Relaxed structures from a DFT study of Al on Ca's site paired with one Ca vacancy in Al4Ca (I4/mmm)

They can include metastable forms and reference structures, such as a clean host or a free molecule. Learned potentials proposed many of the starting structures, and made any amorphous part.

A periodic cell (Al101Ca23), relaxed in r2SCAN:
124
Lattice="0 0 -11.1918 10.8328 -10.8328 -5.5959 -10.8328 -10.8328 5.5959" pbc="T T T"
Al 8.65 -13.002 -15.51
Al 8.647 -8.681 -15.515
Al 6.471 -12.987 -13.987
Al 8.66 -10.836 -13.983
Al 6.483 -8.636 -13.97
Al 6.489 -15.166 -12.457
Al 6.498 -10.814 -12.454
Ca -0.007 -17.351 -11.186
Ca -0.007 -12.981 -11.186
Ca 4.326 -12.995 -11.186
Ca 8.652 -12.993 -11.186
Ca -0.005 -8.656 -11.186
Ca 4.36 -8.638 -11.186
Ca -0.006 -4.333 -11.186
Ca -0.005 -0.011 -11.186
Al -2.151 -15.166 -9.921
Al 2.149 -15.166 -9.927
Al 6.489 -15.166 -9.915
Al -2.186 -10.818 -9.919
Al 2.164 -10.825 -9.916
Al 6.497 -10.815 -9.916
Al 10.827 -10.825 -9.914
Al -2.183 -6.498 -9.914
Al 2.177 -6.496 -9.913
Al -0.015 -19.486 -8.387
Al -2.15 -17.34 -8.396
Al 2.149 -17.331 -8.398
Al -4.326 -15.166 -8.414
Al -0.004 -15.166 -8.379
Al 4.314 -15.166 -8.406
Al -2.151 -12.992 -8.396
Al 2.149 -13.001 -8.398
Al 6.469 -12.988 -8.383
Al -4.349 -10.863 -8.375
Al 4.335 -10.853 -8.38
Al -0.015 -10.845 -8.387
Al 8.659 -10.836 -8.389
Al -2.173 -8.663 -8.387
Al 2.16 -8.663 -8.389
Al 6.484 -8.636 -8.401
Al -4.363 -6.511 -8.392
Al -0.005 -6.502 -8.393
Al 4.362 -6.511 -8.397
Al -2.178 -4.333 -8.389
Al 2.16 -4.333 -8.386
Al -0.005 -2.164 -8.393
Al -0.006 -21.657 -6.862
Al -4.274 -17.275 -6.854
Al 0.006 -17.298 -6.851
Al 4.284 -17.293 -6.857
Al -4.274 -13.057 -6.854
Al 0.004 -13.033 -6.852
Al 4.283 -13.04 -6.856
Al 8.65 -13.002 -6.862
Al -4.335 -8.685 -6.859
Al -0.006 -8.675 -6.862
Al 4.322 -8.68 -6.859
Al 8.647 -8.682 -6.855
Al -0.01 -4.333 -6.862
Al 4.324 -4.333 -6.861
Ca -2.158 -19.487 -5.59
Ca 2.14 -19.472 -5.59
Ca -6.489 -15.166 -5.59
Al -1.451 -15.166 -5.592
Ca 6.474 -15.166 -5.589
Ca -6.473 -10.861 -5.59
Ca 2.14 -10.86 -5.59
Ca 6.465 -10.857 -5.59
Ca -2.158 -10.845 -5.59
Ca -6.507 -6.504 -5.59
Ca -2.181 -6.506 -5.59
Ca 2.16 -6.506 -5.59
Ca 6.497 -6.5 -5.59
Ca 2.16 -2.161 -5.59
Al -4.276 -17.275 -4.326
Al 0.001 -17.3 -4.328
Al 4.284 -17.294 -4.322
Al -4.276 -13.057 -4.326
Al -8.656 -13.003 -4.318
Al 0.003 -13.033 -4.329
Al 4.285 -13.037 -4.322
Al -8.669 -8.674 -4.32
Al -4.336 -8.684 -4.321
Al -0.006 -8.675 -4.318
Al 4.321 -8.68 -4.321
Al -0.011 -4.333 -4.318
Al 4.322 -4.333 -4.319
Al -0.016 -19.487 -2.792
Al -2.153 -17.341 -2.783
Al 2.148 -17.331 -2.783
Al -4.325 -15.166 -2.766
Al -0.003 -15.166 -2.803
Al 4.314 -15.166 -2.775
Al -6.471 -12.988 -2.801
Al -2.152 -12.991 -2.784
Al 2.148 -13.001 -2.783
Al -4.349 -10.863 -2.805
Al 4.336 -10.851 -2.798
Al -8.673 -10.836 -2.793
Al -0.015 -10.846 -2.793
Al -2.174 -8.663 -2.793
Al 2.16 -8.663 -2.791
Al -6.497 -8.646 -2.785
Al -4.363 -6.511 -2.788
Al -0.004 -6.503 -2.787
Al 4.363 -6.511 -2.783
Al -2.179 -4.333 -2.791
Al 2.159 -4.333 -2.794
Al -0.004 -2.164 -2.787
Al -2.149 -15.166 -1.259
Al 2.149 -15.166 -1.253
Al -6.511 -10.819 -1.263
Al -2.186 -10.818 -1.26
Al 2.164 -10.825 -1.264
Al -2.183 -6.497 -1.266
Al 2.178 -6.496 -1.267
Ca -4.335 -13 0.005
Ca -4.368 -8.642 0.006
Al -6.512 -10.82 1.275
Al -6.47 -12.988 2.813
Al -8.673 -10.836 2.805
Al -6.497 -8.647 2.797
Al -8.654 -13.004 4.329
Al -8.668 -8.674 4.331

A periodic cell (Al101Ca23), relaxed in r2SCAN:
124
Lattice="0 0 -11.1918 10.8328 -10.8328 -5.5959 -10.8328 -10.8328 5.5959" pbc="T T T"
Al 8.669 -8.671 -15.52
Al 6.496 -13.015 -13.989
Al 8.653 -10.831 -13.991
Al 6.483 -8.648 -13.987
Al 6.492 -10.834 -12.459
Al 10.818 -10.824 -12.465
Ca 4.34 -13.006 -11.178
Ca 8.66 -13 -11.188
Ca -0.007 -8.66 -11.179
Ca 8.655 -8.663 -11.193
Ca 4.351 -8.649 -11.187
Ca 0 -4.34 -11.188
Ca 4.337 -4.345 -11.194
Ca 0.006 -0.01 -11.193
Al -2.16 -15.161 -9.953
Al 2.173 -15.173 -9.925
Al -2.173 -10.828 -9.925
Al 2.16 -10.84 -9.908
Al 6.501 -10.823 -9.917
Al -2.177 -6.489 -9.921
Al 2.177 -6.5 -9.918
Al -2.161 -2.164 -9.92
Al 0.008 -19.472 -8.384
Al -2.186 -17.323 -8.431
Al 2.114 -17.335 -8.376
Al -4.322 -15.185 -8.431
Al -0.011 -15.158 -8.413
Al 4.342 -15.148 -8.388
Al -2.16 -13.011 -8.413
Al 2.129 -13.01 -8.38
Al 6.471 -13.008 -8.388
Al -4.336 -10.883 -8.379
Al -0.01 -10.869 -8.38
Al 4.332 -10.831 -8.402
Al 8.664 -10.845 -8.393
Al -2.149 -8.659 -8.389
Al 2.167 -8.669 -8.402
Al 6.467 -8.636 -8.394
Al -4.342 -6.516 -8.393
Al -0.008 -6.528 -8.389
Al 4.364 -6.532 -8.394
Al -2.177 -4.328 -8.393
Al 2.154 -4.337 -8.393
Al 0.012 -2.171 -8.394
Al -4.298 -17.296 -6.866
Al -0.09 -17.267 -6.857
Al 4.304 -17.325 -6.871
Al -4.272 -13.085 -6.861
Al 4.282 -12.964 -6.863
Al 8.652 -13.012 -6.868
Al -4.325 -8.695 -6.871
Al 0.035 -8.717 -6.864
Al 4.292 -8.707 -6.852
Al 8.655 -8.687 -6.868
Al -4.334 -4.353 -6.861
Al -0.013 -4.347 -6.868
Al 4.311 -4.344 -6.868
Al -0.039 -13.037 -6.84
Ca 2.121 -19.453 -5.597
Ca 2.168 -15.147 -5.593
Ca 6.471 -15.148 -5.595
Ca -6.454 -10.878 -5.597
Ca -2.147 -10.834 -5.594
Ca 6.488 -10.835 -5.595
Ca -6.492 -6.514 -5.597
Ca -2.149 -6.529 -5.595
Ca 2.165 -6.512 -5.595
Ca 6.484 -6.516 -5.6
Ca 2.157 -2.162 -5.598
Al -1.759 -14.797 -5.245
Al 0.001 -21.638 -4.322
Al -4.291 -17.291 -4.343
Al 4.316 -17.315 -4.323
Al -0.089 -17.231 -4.336
Al -4.226 -13.096 -4.339
Al -8.636 -13 -4.322
Al 0.135 -12.868 -4.324
Al 4.32 -12.948 -4.329
Al -8.655 -8.669 -4.329
Al -4.313 -8.687 -4.323
Al 0.053 -8.682 -4.33
Al 4.303 -8.698 -4.325
Al -4.321 -4.345 -4.324
Al 0.004 -4.329 -4.324
Al 4.33 -4.332 -4.329
Al -0.006 -19.449 -2.816
Al -2.193 -17.34 -2.772
Al 2.123 -17.343 -2.825
Al -4.342 -15.195 -2.771
Al -0.001 -15.081 -2.813
Al 4.34 -15.134 -2.805
Al -6.444 -13.006 -2.818
Al -2.08 -13.003 -2.816
Al -4.344 -10.883 -2.827
Al -8.68 -10.832 -2.799
Al 0.004 -10.784 -2.75
Al 4.322 -10.826 -2.774
Al -6.49 -8.666 -2.801
Al -2.133 -8.66 -2.805
Al 2.175 -8.677 -2.774
Al -4.35 -6.51 -2.798
Al -0.016 -6.506 -2.797
Al 4.35 -6.518 -2.796
Al -2.16 -4.343 -2.797
Al 2.17 -4.346 -2.799
Al -0.005 -2.156 -2.798
Al 2.218 -12.995 -2.75
Al -2.163 -15.162 -1.279
Al 2.17 -15.189 -1.272
Al -6.514 -10.835 -1.278
Al -2.19 -10.831 -1.273
Al -2.187 -6.501 -1.266
Al 2.165 -6.507 -1.267
Al 2.174 -2.181 -1.272
Al 2.168 -10.831 -1.233
Ca -0.006 -17.339 -0.02
Ca -4.339 -13.006 -0.02
Ca 0.003 -12.997 -0.006
Ca -4.347 -8.66 -0.002
Al -6.503 -10.822 1.265
Al -6.475 -12.991 2.806
Al -8.664 -10.847 2.798
Al -6.5 -8.658 2.796
Al -8.668 -8.681 4.319

A periodic cell (Al101Ca23), relaxed in r2SCAN:
124
Lattice="0 0 -11.1918 10.8328 -10.8328 -5.5959 -10.8328 -10.8328 5.5959" pbc="T T T"
Al 8.666 -8.676 -15.508
Al 6.496 -13.004 -13.976
Al 8.665 -10.839 -13.983
Al 6.488 -8.637 -13.972
Al 6.503 -10.821 -12.455
Ca -0.001 -17.334 -11.183
Ca 0.018 -13.006 -11.183
Ca 4.343 -13.004 -11.183
Ca 0.004 -8.673 -11.183
Ca 4.361 -8.639 -11.183
Ca 0.006 -4.347 -11.183
Ca 0.005 -0.006 -11.183
Al 2.181 -15.185 -9.917
Al -2.167 -15.149 -9.918
Al -2.167 -10.85 -9.924
Al 2.174 -10.835 -9.912
Al 6.503 -10.821 -9.91
Al -2.167 -6.51 -9.912
Al 2.184 -6.502 -9.914
Al -2.167 -2.177 -9.911
Al 0.01 -19.47 -8.376
Al -2.167 -17.324 -8.411
Al 2.135 -17.348 -8.372
Al -4.343 -15.151 -8.394
Al 0.008 -15.151 -8.394
Al 4.336 -15.173 -8.383
Al -2.167 -13.002 -8.375
Al 2.153 -13.015 -8.384
Al 6.496 -13.004 -8.389
Al -4.332 -10.851 -8.393
Al -0.003 -10.851 -8.393
Al 4.336 -10.839 -8.385
Al 8.665 -10.839 -8.383
Al -2.167 -8.685 -8.402
Al 2.146 -8.663 -8.377
Al 6.488 -8.637 -8.394
Al -4.346 -6.529 -8.381
Al 0.011 -6.529 -8.381
Al 4.363 -6.516 -8.398
Al -2.167 -4.345 -8.384
Al 2.162 -4.34 -8.386
Al 0.002 -2.171 -8.38
Al -0.005 -21.654 -6.859
Al -4.276 -17.274 -6.851
Al -0.058 -17.274 -6.851
Al 4.315 -17.335 -6.856
Al 4.324 -13.005 -6.859
Al -4.295 -8.715 -6.854
Al -0.04 -8.715 -6.854
Al 4.319 -8.678 -6.856
Al 8.665 -8.676 -6.858
Al 4.317 -4.353 -6.853
Al -4.331 -4.349 -6.859
Al -0.003 -4.349 -6.859
Al -4.3 -12.996 -6.848
Al -0.034 -12.997 -6.848
Ca -2.167 -19.487 -5.587
Ca 2.138 -19.472 -5.587
Ca -6.488 -15.157 -5.587
Ca 2.154 -15.157 -5.587
Al -2.167 -14.452 -5.584
Ca -6.473 -10.859 -5.587
Ca 2.139 -10.859 -5.587
Ca 6.493 -10.839 -5.587
Ca -6.476 -6.534 -5.587
Ca -2.167 -6.525 -5.587
Ca 2.141 -6.534 -5.587
Ca 6.499 -6.502 -5.587
Ca -2.167 -2.172 -5.587
Ca 2.155 -2.171 -5.587
Al -0.005 -21.654 -4.314
Al -4.276 -17.273 -4.323
Al -0.059 -17.273 -4.323
Al 4.314 -17.334 -4.318
Al -8.658 -13.005 -4.315
Al -4.301 -12.995 -4.325
Al -0.034 -12.995 -4.325
Al 4.324 -13.005 -4.315
Al -8.654 -8.678 -4.318
Al -4.295 -8.714 -4.32
Al -0.039 -8.714 -4.32
Al 4.319 -8.678 -4.318
Al 4.317 -4.352 -4.321
Al -4.332 -4.349 -4.315
Al -0.003 -4.349 -4.315
Al 0.01 -19.469 -2.798
Al -2.167 -17.325 -2.763
Al 2.135 -17.348 -2.802
Al -4.343 -15.15 -2.78
Al 0.008 -15.15 -2.78
Al 4.336 -15.172 -2.79
Al -6.488 -13.015 -2.79
Al -2.167 -13.002 -2.798
Al 2.153 -13.015 -2.79
Al -4.332 -10.85 -2.78
Al -8.67 -10.839 -2.788
Al -0.003 -10.85 -2.78
Al 4.336 -10.839 -2.788
Al -6.481 -8.664 -2.796
Al -2.167 -8.686 -2.772
Al 2.147 -8.664 -2.796
Al -4.345 -6.529 -2.793
Al 0.011 -6.529 -2.793
Al 4.363 -6.515 -2.776
Al -2.167 -4.345 -2.79
Al 2.163 -4.34 -2.788
Al 0.002 -2.171 -2.794
Al 2.181 -15.185 -1.257
Al -2.167 -15.149 -1.255
Al -6.508 -10.835 -1.261
Al 2.174 -10.835 -1.261
Al -2.167 -6.511 -1.262
Al 2.184 -6.502 -1.26
Al -2.167 -2.177 -1.263
Al 2.174 -2.172 -1.263
Al -2.167 -10.85 -1.25
Ca -4.353 -13.006 0.009
Ca -4.338 -8.673 0.009
Ca -4.34 -4.347 0.009
Al -6.508 -10.835 1.279
Al -6.488 -13.015 2.808
Al -8.67 -10.839 2.806
Al -6.481 -8.663 2.814
Al -8.654 -8.678 4.336

A periodic cell (Al101Ca23), relaxed in r2SCAN:
124
Lattice="0 0 -11.1918 10.8328 -10.8328 -5.5959 -10.8328 -10.8328 5.5959" pbc="T T T"
Al 8.685 -8.722 -15.549
Al 6.472 -12.995 -14.004
Al 8.638 -10.857 -13.996
Al 6.503 -8.633 -13.979
Al 6.473 -15.167 -12.455
Al 6.479 -10.818 -12.464
Al 2.124 -15.167 -12.259
Ca 4.293 -17.333 -11.164
Ca 4.293 -13.001 -11.165
Ca 8.663 -12.983 -11.198
Ca 4.378 -8.614 -11.199
Ca 4.329 -4.335 -11.202
Al -2.148 -10.779 -9.954
Al 6.462 -15.167 -9.911
Al 2.133 -10.799 -9.923
Al 6.495 -10.811 -9.923
Al -2.168 -6.491 -9.929
Al 2.196 -6.494 -9.928
Al -2.168 -2.178 -9.929
Al 1.579 -15.167 -9.681
Al -1.434 -15.167 -9.598
Al -2.228 -17.408 -8.47
Al -4.093 -15.168 -8.544
Al 4.168 -15.167 -8.542
Al -2.229 -12.926 -8.472
Al 2.081 -17.387 -8.372
Al 6.442 -12.991 -8.38
Al 2.081 -12.947 -8.372
Al -4.329 -10.869 -8.384
Al 4.319 -10.878 -8.383
Al 8.673 -10.841 -8.418
Al -2.195 -8.645 -8.401
Al 2.162 -8.648 -8.4
Al 6.498 -8.601 -8.442
Al -4.361 -6.506 -8.408
Al 0.009 -6.537 -8.393
Al 4.402 -6.496 -8.424
Al -2.197 -4.334 -8.395
Al 2.17 -4.334 -8.397
Al 0.009 -2.132 -8.393
Al -0.026 -19.291 -8.306
Al -0.026 -11.045 -8.306
Al -0.18 -16.595 -7.016
Al -0.181 -13.745 -7.02
Al -0.017 -21.564 -6.895
Al -4.289 -17.22 -6.881
Al 4.232 -17.229 -6.867
Al -4.289 -13.115 -6.881
Al 4.232 -13.105 -6.867
Al 8.634 -13.004 -6.881
Al -0.017 -8.772 -6.896
Al -4.354 -8.684 -6.868
Al 4.337 -8.678 -6.887
Al 8.659 -8.672 -6.911
Al -0.016 -4.335 -6.885
Al 4.336 -4.335 -6.867
Al 2.163 -15.167 -6.458
Ca 2.149 -19.451 -5.596
Ca -2.124 -19.403 -5.604
Ca -6.454 -10.888 -5.604
Ca -2.124 -10.931 -5.604
Ca 2.15 -10.883 -5.596
Ca 6.446 -10.892 -5.61
Ca -2.17 -6.519 -5.602
Ca 2.171 -6.513 -5.611
Al -1.861 -15.167 -4.955
Al 0.095 -17.167 -4.462
Al 0.095 -13.168 -4.466
Al 0.014 -21.63 -4.34
Al -4.195 -17.2 -4.337
Al 4.253 -17.233 -4.324
Al -4.195 -13.134 -4.337
Al 4.253 -13.101 -4.324
Al -8.636 -13.007 -4.332
Al -8.7 -8.702 -4.327
Al -4.338 -8.691 -4.327
Al 0.014 -8.705 -4.341
Al 4.351 -8.686 -4.343
Al 0.023 -4.335 -4.331
Al -0.006 -19.387 -2.888
Al -0.006 -10.948 -2.889
Al -2.052 -17.239 -2.772
Al -2.052 -13.095 -2.773
Al -6.43 -13.006 -2.828
Al -8.671 -10.854 -2.804
Al -4.335 -10.901 -2.846
Al 4.326 -10.877 -2.828
Al -2.159 -8.661 -2.823
Al 2.183 -8.658 -2.816
Al -6.514 -8.623 -2.787
Al -4.391 -6.51 -2.785
Al -0.015 -6.518 -2.811
Al 4.343 -6.517 -2.796
Al -2.168 -4.334 -2.819
Al 2.219 -4.334 -2.833
Al -0.015 -2.151 -2.811
Al 2.132 -17.262 -2.747
Al -4.217 -15.167 -2.671
Al 0.012 -15.167 -2.705
Al 4.243 -15.167 -2.694
Al 2.132 -13.073 -2.748
Al 2.154 -19.507 -1.295
Al -6.496 -10.824 -1.291
Al -2.174 -10.829 -1.315
Al 2.154 -10.827 -1.295
Al -2.199 -6.498 -1.285
Al 2.161 -6.492 -1.284
Al 2.161 -2.177 -1.284
Al -2.08 -15.167 -1.031
Ca 0.005 -17.447 -0.071
Ca 0.004 -12.887 -0.071
Ca -4.299 -17.34 -0.029
Ca -8.661 -12.989 -0.015
Ca -4.3 -12.994 -0.03
Ca -4.387 -8.61 -0.015
Ca -0.003 -8.637 -0.023
Ca -4.332 -4.334 -0.002
Ca -0.002 -4.334 -0.013
Ca -0.003 -0.031 -0.022
Al -6.388 -15.167 1.275
Al -6.482 -10.816 1.253
Al -6.489 -12.984 2.8
Al -8.65 -10.843 2.78
Al -6.507 -8.625 2.768

A periodic cell (Al101Ca23), relaxed in r2SCAN:
124
Lattice="0 0 -11.1918 10.8328 -10.8328 -5.5959 -10.8328 -10.8328 5.5959" pbc="T T T"
Al 8.684 -8.722 -15.538
Al 6.463 -13.002 -13.994
Al 8.643 -10.856 -13.992
Al 6.493 -8.619 -13.977
Al 6.488 -10.818 -12.461
Al 6.469 -15.164 -12.434
Ca 4.297 -17.331 -11.16
Ca 4.292 -12.993 -11.16
Ca 8.66 -13.001 -11.189
Ca 0.003 -8.637 -11.184
Ca 4.374 -8.611 -11.204
Ca 4.325 -4.335 -11.194
Al 2.136 -19.517 -9.915
Al 6.405 -15.165 -9.878
Al -2.167 -10.786 -9.938
Al 2.13 -10.824 -9.917
Al 6.511 -10.815 -9.928
Al -2.164 -6.494 -9.907
Al 2.183 -6.484 -9.923
Al -2.181 -2.181 -9.92
Al 1.625 -15.217 -9.739
Al -1.418 -15.175 -9.607
Al -4.103 -15.163 -8.555
Al -2.232 -17.402 -8.481
Al -2.258 -12.946 -8.489
Al 4.143 -15.111 -8.419
Al 2.051 -13.009 -8.407
Al 6.433 -12.979 -8.365
Al -4.341 -10.874 -8.374
Al 4.335 -10.777 -8.431
Al 8.674 -10.834 -8.408
Al -2.116 -8.656 -8.356
Al 2.212 -8.646 -8.428
Al 6.489 -8.604 -8.429
Al 0.007 -6.569 -8.359
Al -4.333 -6.499 -8.372
Al 4.406 -6.495 -8.421
Al -2.197 -4.333 -8.378
Al 2.179 -4.335 -8.385
Al 0.001 -2.141 -8.386
Al -0.017 -19.303 -8.312
Al 2.101 -17.379 -8.329
Al -0.032 -11.068 -8.338
Al -0.249 -13.84 -7.065
Al -0.184 -16.67 -7.017
Al -0.01 -21.574 -6.894
Al 4.311 -17.291 -6.872
Al -4.28 -17.203 -6.873
Al -4.298 -13.12 -6.875
Al 8.628 -12.999 -6.872
Al 4.186 -12.89 -6.858
Al 0.113 -8.857 -6.869
Al -4.314 -8.686 -6.862
Al 4.324 -8.666 -6.867
Al 8.653 -8.672 -6.895
Al -0.009 -4.348 -6.875
Al 1.57 -11.606 -6.066
Ca 2.14 -19.45 -5.592
Ca -2.155 -19.443 -5.619
Ca 6.437 -15.115 -5.603
Ca -6.459 -10.878 -5.598
Ca -2.139 -10.901 -5.617
Ca 6.474 -10.841 -5.601
Ca -2.14 -6.542 -5.594
Ca 2.174 -6.511 -5.598
Ca 2.169 -2.168 -5.605
Ca 2.254 -15.177 -5.541
Al -1.919 -15.17 -4.968
Al 0.001 -13.082 -4.477
Al -0.021 -17.268 -4.444
Al 0.008 -21.655 -4.342
Al 4.331 -17.316 -4.304
Al -4.207 -17.215 -4.337
Al -4.224 -13.112 -4.333
Al -8.647 -13.012 -4.325
Al 4.245 -12.934 -4.314
Al 0.065 -8.753 -4.335
Al -4.317 -8.702 -4.323
Al 4.322 -8.689 -4.332
Al 0.011 -4.351 -4.32
Al -0.01 -19.44 -2.858
Al -0.003 -10.922 -2.851
Al 2.12 -17.284 -2.8
Al 0.018 -15.171 -2.774
Al 4.282 -15.133 -2.765
Al -2.089 -13.054 -2.77
Al -6.441 -12.997 -2.821
Al 2.102 -13.042 -2.771
Al -8.665 -10.852 -2.809
Al -4.328 -10.896 -2.827
Al 4.316 -10.814 -2.775
Al 2.187 -8.656 -2.784
Al -6.506 -8.647 -2.805
Al -2.134 -8.641 -2.812
Al -4.343 -6.526 -2.791
Al -0.021 -6.545 -2.811
Al 4.353 -6.514 -2.784
Al -2.19 -4.326 -2.817
Al 2.215 -4.33 -2.825
Al -0.019 -2.16 -2.804
Al -2.092 -17.247 -2.745
Al -4.211 -15.163 -2.684
Al -6.483 -15.164 -1.27
Al -6.5 -10.82 -1.283
Al -2.165 -10.809 -1.293
Al 2.147 -10.824 -1.269
Al -2.187 -6.475 -1.26
Al 2.157 -6.481 -1.275
Al 2.157 -2.175 -1.276
Al 2.142 -15.166 -1.135
Al -2.059 -15.141 -1.056
Ca 0.005 -17.456 -0.097
Ca 0.012 -12.894 -0.076
Ca -4.303 -17.337 -0.025
Ca -4.312 -12.991 -0.029
Ca -4.345 -8.642 -0.001
Ca -0.012 -4.328 0.004
Ca -0.003 -0.027 -0.008
Al -6.397 -15.171 1.276
Al -6.492 -10.827 1.258
Al -6.492 -12.99 2.808
Al -8.659 -10.845 2.785
Al -6.487 -8.664 2.802
Al -8.667 -8.673 4.305

A periodic cell (Al101Ca23), relaxed in r2SCAN:
124
Lattice="0 0 -11.1918 10.8328 -10.8328 -5.5959 -10.8328 -10.8328 5.5959" pbc="T T T"
Al 8.647 -13.005 -15.509
Al 8.676 -8.722 -15.534
Al 6.441 -13.002 -14.002
Al 8.652 -10.851 -13.982
Al 6.497 -8.634 -13.972
Al 6.481 -10.82 -12.463
Al 6.484 -15.166 -12.444
Al 2.1 -15.166 -12.185
Ca 4.301 -17.342 -11.169
Ca 4.301 -12.988 -11.169
Ca 8.664 -12.976 -11.194
Ca 4.378 -8.607 -11.188
Ca 4.307 -4.333 -11.183
Al 6.436 -15.165 -9.9
Al -2.156 -10.776 -9.938
Al 2.144 -10.776 -9.938
Al 6.488 -10.803 -9.921
Al -2.186 -6.493 -9.912
Al 2.172 -6.493 -9.913
Al 2.172 -2.172 -9.913
Al -1.503 -15.165 -9.575
Al 1.488 -15.165 -9.572
Al -4.155 -15.166 -8.541
Al 4.14 -15.166 -8.54
Al -2.196 -17.415 -8.415
Al 2.188 -17.414 -8.417
Al 6.48 -12.979 -8.379
Al -2.195 -12.916 -8.414
Al 2.188 -12.916 -8.416
Al -4.336 -10.865 -8.377
Al 4.323 -10.864 -8.377
Al 8.655 -10.834 -8.401
Al -2.181 -8.647 -8.386
Al 2.17 -8.646 -8.386
Al 6.497 -8.602 -8.425
Al -4.393 -6.496 -8.407
Al -0.007 -6.541 -8.375
Al 4.377 -6.498 -8.406
Al -2.189 -4.332 -8.385
Al 2.178 -4.332 -8.386
Al -0.007 -2.125 -8.375
Al -0.006 -19.306 -8.317
Al -0.006 -11.026 -8.316
Al -0.002 -16.641 -7.087
Al -0.001 -13.692 -7.086
Al -0.005 -21.558 -6.876
Al -4.293 -17.237 -6.859
Al 4.286 -17.239 -6.861
Al -4.293 -13.096 -6.859
Al 4.284 -13.094 -6.859
Al 8.658 -12.999 -6.865
Al -0.005 -8.773 -6.876
Al -4.352 -8.679 -6.868
Al 4.34 -8.68 -6.866
Al -0.005 -4.333 -6.873
Al -2.284 -15.166 -6.37
Al 2.283 -15.17 -6.357
Ca -2.127 -19.39 -5.582
Ca 2.114 -19.389 -5.584
Ca -6.455 -10.891 -5.592
Ca -2.127 -10.94 -5.582
Ca 2.114 -10.942 -5.583
Ca 6.442 -10.891 -5.591
Ca -2.169 -6.522 -5.598
Ca 2.156 -6.522 -5.598
Al -0.007 -17.034 -4.48
Al -0.008 -13.295 -4.48
Al -0.007 -21.593 -4.32
Al -4.218 -17.197 -4.313
Al 4.202 -17.193 -4.315
Al -4.219 -13.133 -4.313
Al 4.203 -13.135 -4.314
Al -8.689 -8.722 -4.343
Al -4.345 -8.694 -4.326
Al -0.007 -8.737 -4.321
Al 4.331 -8.694 -4.325
Al -0.007 -4.332 -4.319
Al -0.005 -19.319 -2.901
Al -0.006 -11.011 -2.901
Al -6.456 -13.001 -2.81
Al -8.662 -10.851 -2.79
Al -4.335 -10.895 -2.829
Al 4.323 -10.896 -2.829
Al -2.178 -8.665 -2.805
Al 2.164 -8.665 -2.805
Al -6.509 -8.636 -2.781
Al -4.352 -6.519 -2.783
Al -0.005 -6.529 -2.807
Al 4.343 -6.518 -2.782
Al -2.193 -4.333 -2.804
Al 2.179 -4.333 -2.804
Al -0.005 -2.136 -2.807
Al -2.08 -17.227 -2.746
Al 2.065 -17.227 -2.745
Al -2.08 -13.104 -2.746
Al 2.065 -13.104 -2.745
Al -4.233 -15.165 -2.642
Al -0.006 -15.165 -2.625
Al 4.222 -15.165 -2.64
Al -2.164 -19.488 -1.304
Al 2.153 -19.488 -1.304
Al -6.494 -15.166 -1.253
Al -6.492 -10.82 -1.27
Al -2.164 -10.843 -1.303
Al 2.153 -10.843 -1.303
Al -2.175 -6.501 -1.269
Al 2.165 -6.5 -1.27
Al 2.165 -2.166 -1.27
Al -2.112 -15.166 -0.994
Ca -0.006 -17.445 -0.016
Ca -4.313 -17.342 0.023
Ca -8.676 -12.976 -0.002
Ca -4.313 -12.989 0.024
Ca -0.006 -12.886 -0.017
Ca -4.39 -8.608 0.005
Ca -0.006 -8.643 -0.018
Ca -4.319 -4.333 0.007
Ca -0.006 -4.333 -0.001
Ca -0.006 -0.022 -0.019
Al -6.451 -15.165 1.291
Al -6.501 -10.803 1.271
Al -6.489 -12.979 2.814
Al -8.669 -10.834 2.791
Al -6.51 -8.6 2.765
